Relaxed structures: Ta3Lu on amorphous SiO2

The learned potential PET-MAD made the oxide and the electrode by melting and quenching. DFT then relaxed the atoms toward forces of 0.1 eV/Å.

A periodic stack of oxide and electrode (Lu15O68Si34Ta43), relaxed in r2SCAN:
160
Lattice="10.5 0 0 0 10.5 0 0 0 25.0988" pbc="T T T"
Si 6.774 4.981 0.321
O 5.598 9.544 0.306
O 9.253 2.777 0.438
Si 4.244 10.478 0.355
O 8.251 9.882 0.528
Si 4.027 6.184 0.632
O 3.001 9.544 0.742
Si 0.401 7.183 0.772
O 3.269 4.754 0.878
O 0.885 5.647 0.851
O 5.579 5.885 0.866
O 9.299 7.124 0.998
O 1.234 3.011 1.16
O 4.294 1.15 1.458
Si 1.798 4.499 1.506
Si 10.299 2.4 1.642
O 7.834 4.921 1.572
O 10.29 0.758 1.691
O 3.544 7.235 1.758
O 1.108 8.109 1.895
Si 8.892 10.456 1.91
Si 2.661 8.585 2.009
Si 8.6 6.215 2.148
O 6.014 3.031 2.26
O 7.864 1.06 2.499
Si 4.72 2.092 2.642
O 7.574 7.167 2.993
O 9.08 9.312 3.041
O 9.877 3.032 3.059
O 1.771 4.595 3.132
Si 7.007 2.174 3.245
O 9.81 5.838 3.161
O 3.55 2.838 3.364
O 2.927 9.426 3.359
O 5.657 1.292 3.796
Si 8.246 8.271 3.965
Si 2.565 3.746 4.264
O 7.72 2.97 4.411
Si 9.396 2.972 4.7
Si 10.059 5.995 4.753
O 3.257 7.473 4.79
O 9.221 7.419 5.046
O 7.285 9.029 4.994
Si 3.097 9.137 5.039
O 3.34 4.866 5.165
O 1.838 2.788 5.33
O 1.038 6.212 5.316
O 9.499 4.595 5.385
Lu 5.714 10.408 5.5
Si 2.637 6.274 5.631
Lu 0.395 1.331 6.49
Lu 8.361 8.506 6.962
Ta 3.003 2.553 7.139
O 2.964 6.494 7.215
Ta 3.304 10.319 7.297
Lu 6.363 3.669 7.908
Ta 9.418 4.321 7.889
Lu 5.286 7.69 8.231
Ta 5.761 0.625 8.266
Ta 2.33 8.118 8.53
Ta 3.249 4.984 8.723
Ta 8.997 1.563 8.926
Ta 1.024 3.209 9.09
Ta 1.469 0.553 9.308
Ta 10.136 9.024 9.292
Ta 7.973 6.673 9.455
Ta 3.914 2.334 9.652
Ta 7.509 9.471 9.716
Lu 0.432 6.105 9.96
Ta 4.358 9.922 10.232
Ta 6.807 1.846 10.397
Ta 8.386 4.149 10.364
Ta 5.531 4.859 10.556
Ta 3.485 7.03 10.8
Ta 1.523 8.879 11.257
Ta 6.148 7.527 11.43
Ta 9.614 0.402 11.488
Ta 2.823 4.428 11.465
Ta 9.017 8.221 12.038
Lu 2.079 1.283 12.054
Lu 0.065 3.442 12.17
Ta 6.808 10.213 12.338
Lu 4.776 2.144 12.605
Ta 8.258 5.703 12.81
Ta 0.728 6.266 13.006
Ta 4.119 9.52 12.951
Ta 5.454 5.006 13.422
Lu 7.739 2.691 13.616
Ta 3.397 6.975 13.568
Ta 1.147 9.172 13.868
Ta 6.495 7.972 14.226
Ta 2.689 4.199 14.287
Ta 8.733 10.203 14.392
Ta 0.257 1.603 14.713
Ta 5.883 0.284 14.855
Ta 2.875 0.962 14.868
Ta 9.37 7.468 14.976
Ta 10.074 4.44 15.17
Ta 5.024 3.031 15.425
Ta 7.492 5.308 15.422
Ta 1.52 6.672 15.586
Ta 3.693 8.944 15.625
Lu 4.574 5.988 16.169
Ta 0.438 9.622 16.188
Lu 8.529 2.007 16.713
Lu 1.778 3.075 16.935
Lu 7.526 9.154 17.017
Lu 9.678 6.146 17.606
O 7.565 0.56 18.264
O 9.477 1.81 19.24
O 1.789 1.954 19.432
Si 7.063 8.124 19.632
Si 7.938 1.265 19.652
O 4.476 2.372 19.883
O 6.517 6.583 19.879
O 7.063 2.605 19.96
Si 0.28 1.943 20.171
O 1.562 5.472 20.244
Si 3.073 1.955 20.532
O 6.086 9.174 20.62
Si 5.716 2.953 20.779
O 8.285 8.339 20.856
O 0.125 3.358 20.966
O 5.456 4.526 20.967
O 7.982 0.461 21.054
O 0.376 0.7 21.17
O 3.338 0.593 21.343
Si 6.387 5.808 21.275
Si 1.427 4.232 21.366
O 2.622 3.154 21.541
Si 1.857 6.506 21.512
O 3.409 6.838 21.556
Si 7.388 9.518 21.556
O 7.817 5.225 21.79
O 0.984 7.829 21.765
O 5.701 2.32 22.293
O 5.776 6.779 22.439
O 1.496 5.296 22.597
Si 0.364 0.365 22.748
Si 4.311 7.354 22.796
O 4.104 8.954 22.789
Si 3.331 10.362 22.788
O 9.341 6.984 22.931
Si 10.48 8.077 23.035
O 9.885 9.594 22.984
O 8.113 2.547 23.119
Si 8.642 5.578 23.137
O 7.147 9.529 23.168
O 1.778 10.263 23.193
O 0.05 1.747 23.526
O 9.722 4.421 23.532
Si 6.593 2.448 23.643
Si 9.457 2.874 23.935
O 3.998 0.687 24.012
O 3.815 6.763 24.224
O 7.585 5.804 24.312
O 0.748 7.829 24.434
O 6.601 1.169 24.603
O 6.214 3.677 24.628
Si 6.95 10.098 24.67

A periodic stack of oxide and electrode (Lu15O68Si34Ta43), relaxed in r2SCAN:
160
Lattice="10.5 0 0 0 10.5 0 0 0 27.1507" pbc="T T T"
O 4.404 3.207 0.006
O 7.025 7.806 0.228
O 2.351 7.501 0.384
O 5.549 5.55 0.656
Si 3.45 8.612 0.799
Si 5.287 4.009 1.081
O 6.757 3.321 1.214
O 9.437 4.071 1.166
Si 6.059 6.978 1.234
Si 0.321 4.917 1.31
O 7.792 10.061 1.383
O 4.75 7.903 1.457
O 1.634 4.03 1.641
O 2.863 9.631 1.895
Si 8.207 3.373 1.963
O 2.663 1.728 2.253
O 8.691 1.871 2.29
O 4.281 3.912 2.368
Si 2.759 3.312 2.548
O 0.106 6.025 2.483
O 6.918 6.65 2.582
Si 8.133 0.409 2.698
Si 2.63 0.285 2.987
O 7.928 4.233 3.308
O 9.201 10.031 3.507
O 1.226 0.019 3.73
O 6.859 0.66 3.684
Si 7.507 5.717 3.778
Si 10.432 6.521 4.018
O 3.801 0.307 4.102
O 2.388 3.588 4.093
O 0.333 8.073 4.18
Si 0.018 9.65 4.348
O 8.85 6.367 4.427
O 4.675 7.695 4.493
O 6.265 5.521 4.831
O 0.963 5.661 4.944
Si 6.775 0.528 5.301
Si 2.164 4.632 5.283
Si 4.939 6.29 5.312
O 3.618 5.409 5.556
O 6.538 9.421 5.619
Si 3.899 0.599 5.699
Si 5.144 8.621 5.78
O 5.417 1.265 5.889
O 10.243 10.006 5.904
O 8.132 1.082 5.971
O 2.631 1.38 6.228
O 4.018 9.598 6.364
O 1.91 3.833 6.659
O 5.371 7.212 6.674
Si 9.537 0.693 6.77
O 0.105 1.937 6.914
Si 1.772 2.194 7.438
O 9.106 0.391 8.286
Lu 3.201 4.529 8.396
Lu 6.446 6.993 8.654
Lu 5.626 2.248 9.054
Lu 9.935 2.386 9.315
Ta 0.183 5.692 9.778
Ta 2.388 2.092 10.024
Ta 3.242 7.006 10.038
Ta 7.929 4.747 10.114
Lu 8.293 10.03 10.106
Ta 5.251 5.153 10.631
Lu 3.926 9.972 11
Ta 2.302 4.724 11.233
Ta 8.644 7.028 11.407
Ta 6.019 7.826 11.428
Ta 7.218 2.477 11.506
Ta 1.008 10.364 11.464
Ta 4.516 2.628 11.719
Ta 0.951 7.293 11.815
Ta 9.873 4.524 12.062
Ta 9.513 1.547 12.221
Ta 3.804 6.79 12.628
Ta 6.455 0.054 12.675
Ta 1.528 2.714 12.773
Ta 9.562 9.213 12.952
Lu 6.882 5.197 13.171
Ta 3.617 1.081 13.892
Ta 4.596 8.916 14.032
Ta 4.025 4.026 14.079
Ta 1.868 8.516 14.113
Ta 1.58 5.322 14.206
Ta 0.653 0.657 14.257
Ta 6.379 2.454 14.327
Ta 9.825 6.57 14.37
Lu 7.337 8.104 14.447
Ta 9.506 3.277 14.698
Ta 8.31 0.597 14.793
Ta 4.23 6.467 15.409
Ta 1.855 2.766 15.691
Ta 5.576 0.02 15.918
Ta 10.096 9.09 15.876
Ta 2.596 0.011 16.224
Lu 6.752 4.87 16.349
Ta 1.161 7.025 16.632
Ta 4.487 2.5 16.683
Ta 10.249 1.265 16.856
Ta 10.489 4.417 16.96
Ta 6.219 7.784 17.033
Ta 7.899 9.873 17.177
Ta 2.923 4.892 17.252
Ta 8.916 6.888 17.368
Ta 3.553 8.188 17.42
Lu 7.603 2.246 17.55
Si 1.31 9.514 18.139
Ta 4.939 6.231 18.485
Lu 1.935 2.231 18.714
Lu 4.57 0.082 18.866
O 8.947 6.91 19.433
Lu 4.928 3.561 19.506
Lu 9.591 9.184 19.636
Lu 2.032 6.827 19.666
O 3.044 0.974 20.414
O 0.139 5.12 20.774
Si 9.724 6.508 20.789
O 1.14 2.627 20.898
O 0.353 7.654 20.875
O 9.495 10.226 21.41
Si 2.185 1.515 21.645
Si 0.285 3.789 21.68
O 9.32 3.283 22.037
O 8.666 6.444 22.002
O 1.254 0.57 22.572
O 3.131 2.493 22.568
Si 10.198 0.026 22.783
O 6.955 2.693 22.822
O 3.701 7.676 22.94
O 6.528 7.819 22.918
O 1.085 4.048 23.081
Si 8.561 2.515 23.239
O 3.486 5.075 23.247
Si 7.703 6.728 23.251
Si 2.62 3.726 23.494
O 9.325 1.169 23.585
O 6.89 5.371 23.584
Si 5.133 8.065 23.69
O 10.207 9.301 23.847
Si 6.826 3.833 24.029
Si 3.461 6.472 24.063
O 5.1 9.557 24.269
O 8.601 7.278 24.481
O 8.316 3.419 24.61
O 5.512 3.579 24.892
O 4.847 6.904 24.855
O 2.864 3.313 25.038
O 2.199 6.476 25.055
Si 9.54 8.481 25.056
O 4.37 1.225 25.433
Si 4.293 2.807 25.616
Si 4.868 10.235 25.717
O 0.242 7.926 25.967
O 8.652 9.397 26.058
Si 1.374 6.885 26.399
O 6.249 10.25 26.527
O 3.784 9.422 26.588
O 0.63 5.608 27.04
Si 7.45 9.362 27.128

A periodic stack of oxide and electrode (Lu15O68Si34Ta43), relaxed in r2SCAN:
160
Lattice="10.5 0 0 0 10.5 0 0 0 27.8412" pbc="T T T"
O 4.97 8.319 0.132
O 4.565 1.345 0.151
O 7.437 7.792 0.643
Si 9.007 7.406 0.877
O 2.439 0.279 1.228
Si 6.146 8.612 1.218
O 6.134 10.258 1.477
Si 5.331 1.168 1.57
O 9.528 8.729 1.593
O 9.49 6.14 1.798
O 6.043 2.607 2.051
O 0.152 0.327 2.288
O 3.797 4.205 2.429
O 1.635 5.858 2.397
Si 1.716 0.563 2.651
O 5.994 7.973 2.678
O 4.178 1.443 2.774
Si 9.626 9.729 2.815
Si 0.073 5.58 2.886
Si 4.721 2.996 3.007
O 10.345 3.992 3.165
Si 3.014 5.441 3.177
O 8.233 10.412 3.324
O 1.486 1.993 3.433
O 4.092 6.584 3.559
O 2.338 9.995 3.714
Si 0.196 2.736 4.142
Si 5.426 7.391 4.057
O 10.227 8.982 4.106
O 10.312 6.301 4.309
O 9.289 1.961 4.488
O 4.921 3.372 4.57
O 2.471 4.947 4.596
Si 8.216 0.734 4.737
O 6.547 6.494 4.852
O 6.646 1.06 5.118
O 5.146 8.588 5.086
Si 2.53 10.16 5.323
O 3.741 0.784 5.456
O 0.829 3.194 5.587
Si 10.211 9.389 5.677
Si 1.82 4.421 5.945
Si 10.111 6.377 5.906
O 8.849 10.275 5.911
O 0.999 10.377 5.908
Si 5.275 0.884 6.033
Si 4.814 3.673 6.162
O 8.654 5.698 6.263
Si 7.016 5.976 6.34
O 3.018 8.949 6.26
O 10.159 7.933 6.418
O 5.958 4.717 6.561
O 0.869 5.567 6.609
O 3.236 3.943 6.732
Si 4.588 8.609 6.696
O 5.157 2.268 6.925
O 5.45 10.145 7.076
O 6.897 6.81 7.715
Lu 3.198 2.526 8.903
Lu 6.676 0.278 9.137
Lu 5.11 7.186 9.144
Lu 8.299 6.27 9.41
Ta 3.614 10.033 10.125
Ta 5.91 4.237 10.175
Ta 9.986 1.119 10.393
Ta 8.119 2.997 10.391
Ta 0.345 4.135 10.655
Ta 1.172 9.432 10.783
Ta 8.763 8.996 10.939
Ta 4.948 1.666 11.262
Ta 3.593 4.339 11.341
Ta 5.783 9.196 11.521
Ta 1.894 1.905 11.653
Ta 3.305 7.377 11.773
Ta 0.132 7.083 11.891
Ta 6.028 6.406 11.97
Ta 7.687 0.673 12.193
Ta 8.55 5.216 12.201
Ta 9.693 2.75 12.701
Ta 3.146 10.124 12.804
Ta 6.281 3.484 12.955
Ta 1.508 4.804 13.004
Ta 8.079 8.073 13.308
Lu 0.032 10.33 13.412
Ta 3.492 2.65 13.847
Ta 1.901 7.729 14.019
Ta 5.584 0.958 14.086
Ta 4.108 5.518 14.051
Ta 6.842 5.692 14.606
Lu 5.065 8.418 14.559
Ta 0.879 2.788 14.933
Lu 9.951 5.996 14.969
Ta 8.38 3.073 15.103
Lu 8.086 0.073 15.395
Ta 5.458 3.473 15.875
Lu 2.879 10.457 15.891
Ta 2.358 5.011 16.003
Ta 10.361 8.92 16.27
Ta 7.536 7.772 16.496
Ta 2.502 7.631 16.648
Ta 5.752 0.883 16.937
Ta 10.476 1.167 16.991
Ta 7.785 5.017 17.057
Ta 5.053 6.157 17.06
Ta 0.06 3.999 17.383
Lu 2.795 2.559 17.607
Ta 4.972 8.769 17.651
Ta 8.094 2.353 17.752
Ta 10.023 6.95 17.904
Lu 8.326 9.8 18.73
Lu 5.77 3.785 19.019
Ta 7.058 6.73 19.106
Lu 1.371 9.345 19.076
Lu 2.214 5.952 19.216
Ta 8.901 4.729 19.464
Lu 0.093 2.092 19.777
Si 9.543 7.069 20.321
O 0.28 0.003 20.702
O 7.614 9.779 20.717
O 2.057 8.182 20.805
O 6.698 7.362 21.32
O 2.648 5.821 21.575
O 9.213 7.898 21.794
Si 7.759 8.645 21.792
O 5.148 5.186 21.953
Si 2.685 7.451 22.043
O 0.79 1.959 22.135
O 4.285 7.72 22.195
Si 0.38 0.325 22.254
Si 5.572 6.747 22.31
O 3.046 3.37 22.358
Si 3.634 4.864 22.483
Si 1.654 2.953 23.098
O 9.585 0.12 23.271
O 7.234 9.028 23.299
O 1.36 10.057 23.348
O 0.776 4.26 23.523
O 2.112 7.413 23.582
O 6.078 6.799 23.847
O 3.621 5.368 24.027
O 2.036 2.161 24.443
Si 0.094 9.992 24.44
Si 6.68 8.147 24.534
Si 2.745 6.516 24.796
Si 0.418 4.771 25.047
O 9.679 5.82 25.053
O 10.28 8.537 25.052
O 5.583 8.937 25.44
O 7.864 7.683 25.511
O 0.256 0.613 25.62
O 1.637 5.676 25.623
Si 9.409 7.306 25.693
Si 1.127 1.985 25.777
O 0.26 3.378 25.911
O 3.542 7.398 25.881
Si 4.374 8.649 26.49
O 3.365 9.919 26.675
O 2.143 1.797 27.002
O 9.701 7.207 27.278
Si 3.112 0.691 27.663
